Relaxed surfaces of PtNi3 (P2/m)

Miller indices refer to the conventional cell with roughly a = 4.4 Å, b = 2.6 Å, c = 8.5 Å, beta = 100.0°. A slab's termination, or an adsorbate's site, needn't be the most stable one. Unless it was free, the lattice is the bulk crystal's, which may come from another functional.

A (001) slab (12 Ni and 4 Pt atoms, net moment 11.1 μB), relaxed in r2SCAN:
16
Lattice="2.6291 0 0 0 4.3838 0 0 0 28.6096" pbc="T T F"
Pt 0 0.912 7.103
Ni 1.315 3.101 7.15
Ni 1.315 1.644 9.185
Ni 0 3.79 9.171
Ni 1.315 0.106 11.108
Ni 0 2.338 11.12
Pt 0 0.835 13.208
Ni 1.315 3.01 13.169
Ni 1.315 1.374 15.44
Pt 0 3.549 15.401
Ni 0 2.046 17.489
Ni 1.315 4.277 17.502
Ni 0 0.594 19.439
Ni 1.315 2.74 19.425
Ni 1.315 1.282 21.459
Pt 0 3.472 21.507

A (001) slab with O added as an adsorbate (48 Ni, 1 O and 16 Pt atoms, net moment 44.6 μB), relaxed in r2SCAN with the first 32 atoms held:
65
Lattice="5.2582 4.3838 0 -5.2582 4.3838 0 0 0 28.6096" pbc="T T F"
Pt 0 0.912 5.853
Ni -1.315 3.101 5.9
Ni 1.315 3.101 5.9
Pt -2.629 5.295 5.853
Pt 0 5.295 5.853
Pt 2.629 5.295 5.853
Ni -1.315 7.485 5.9
Ni 1.315 7.485 5.9
Ni -1.315 1.644 7.935
Ni 1.315 1.644 7.935
Ni -2.629 3.79 7.921
Ni 0 3.79 7.921
Ni 2.629 3.79 7.921
Ni -1.315 6.028 7.935
Ni 1.315 6.028 7.935
Ni 0 8.174 7.921
Ni -2.629 2.338 9.87
Ni 0 2.338 9.87
Ni 2.629 2.338 9.87
Ni -3.944 4.49 9.858
Ni -1.315 4.49 9.858
Ni 1.315 4.49 9.858
Ni 3.944 4.49 9.858
Ni 0 6.722 9.87
Ni -1.315 3.01 11.919
Ni 1.315 3.01 11.919
Ni -1.315 7.393 11.919
Ni 1.315 7.393 11.919
Pt 0 0.835 11.958
Pt -2.629 5.219 11.958
Pt 0 5.219 11.958
Pt 2.629 5.219 11.958
Ni -1.313 1.382 14.184
Ni 1.313 1.382 14.184
Pt -2.629 3.559 14.156
Pt 0 3.555 14.152
Pt 2.629 3.559 14.156
Ni -1.318 5.762 14.193
Ni 1.318 5.762 14.193
Pt 0 7.937 14.151
Ni 0 2.054 16.235
Ni -2.64 6.437 16.239
Ni 0 6.439 16.226
Ni 2.64 6.437 16.239
Ni -3.946 4.283 16.252
Ni -1.31 4.286 16.253
Ni 1.31 4.286 16.253
Ni 3.946 4.283 16.252
Ni 0 0.604 18.183
Ni -1.308 2.749 18.173
Ni 1.308 2.749 18.173
Ni -2.656 4.989 18.192
Ni 0 4.957 18.188
Ni 2.656 4.989 18.192
Ni -1.316 7.114 18.152
Ni 1.316 7.114 18.152
Pt -2.654 3.47 20.227
Pt 2.654 3.47 20.227
Ni -1.323 5.653 20.171
Ni 1.323 5.653 20.171
Pt 0 7.792 20.219
Ni -1.332 1.254 20.298
Ni 1.332 1.254 20.298
Pt 0 3.533 20.313
O 0 1.815 21.437

A (001) slab with O added as an adsorbate (48 Ni, 1 O and 16 Pt atoms, net moment 44.6 μB), relaxed in r2SCAN with the first 32 atoms held:
65
Lattice="5.2582 4.3838 0 -5.2582 4.3838 0 0 0 28.6096" pbc="T T F"
Pt 0 0.912 5.853
Ni -1.315 3.101 5.9
Ni 1.315 3.101 5.9
Pt -2.629 5.295 5.853
Pt 0 5.295 5.853
Pt 2.629 5.295 5.853
Ni -1.315 7.485 5.9
Ni 1.315 7.485 5.9
Ni -1.315 1.644 7.935
Ni 1.315 1.644 7.935
Ni -2.629 3.79 7.921
Ni 0 3.79 7.921
Ni 2.629 3.79 7.921
Ni -1.315 6.028 7.935
Ni 1.315 6.028 7.935
Ni 0 8.174 7.921
Ni -2.629 2.338 9.87
Ni 0 2.338 9.87
Ni 2.629 2.338 9.87
Ni -3.944 4.49 9.858
Ni -1.315 4.49 9.858
Ni 1.315 4.49 9.858
Ni 3.944 4.49 9.858
Ni 0 6.722 9.87
Ni -1.315 3.01 11.919
Ni 1.315 3.01 11.919
Ni -1.315 7.393 11.919
Ni 1.315 7.393 11.919
Pt 0 0.835 11.958
Pt -2.629 5.219 11.958
Pt 0 5.219 11.958
Pt 2.629 5.219 11.958
Ni -1.315 1.386 14.187
Ni 1.315 1.386 14.187
Pt -2.63 3.561 14.152
Pt 0 3.559 14.153
Pt 2.63 3.561 14.152
Ni -1.315 5.768 14.189
Ni 1.315 5.768 14.189
Pt 0 7.944 14.152
Ni 0 2.056 16.242
Ni -1.32 4.291 16.246
Ni 1.32 4.291 16.246
Ni -2.631 6.448 16.238
Ni 0 6.439 16.235
Ni 2.631 6.448 16.238
Ni -3.939 4.287 16.252
Ni 3.939 4.287 16.252
Ni 0 0.604 18.174
Ni -1.324 2.743 18.166
Ni 1.324 2.743 18.166
Ni -2.643 5.006 18.199
Ni 0 4.98 18.171
Ni 2.643 5.006 18.199
Ni -1.29 7.136 18.175
Ni 1.29 7.136 18.175
Pt -2.611 3.476 20.227
Pt 0 3.525 20.223
Pt 2.611 3.476 20.227
Ni -1.316 5.68 20.187
Ni 1.316 5.68 20.187
Ni -1.329 1.308 20.3
Ni 1.329 1.308 20.3
Pt 0 7.807 20.323
O 0 0.746 21.458
